Relaxed structures from a DFT study of gaseous Cu(O2CH); name: (formato)copper

They can include metastable forms and fragments. An ion may have rearranged or come apart. Learned potentials proposed many of the starting structures.

The cation of Cu(O2CH) (1 C, 1 Cu, 1 H and 2 O atoms, charge +1, doublet), relaxed in ωB97X-D3(BJ):
5
pbc="F F F"
Cu 0.415 -0.98 1.424
O 0.421 0.771 0.627
C -0.121 0.286 -0.415
O -0.339 -0.965 -0.346
H -0.376 0.888 -1.29

The anion of Cu(O2CH) (1 C, 1 Cu, 1 H and 2 O atoms, charge -1, doublet), relaxed in ωB97X-D3(BJ):
5
pbc="F F F"
Cu 0.668 -0.825 2.005
O 0.344 0.524 0.605
C -0.174 0.184 -0.51
O -0.54 -0.928 -0.887
H -0.298 1.045 -1.213
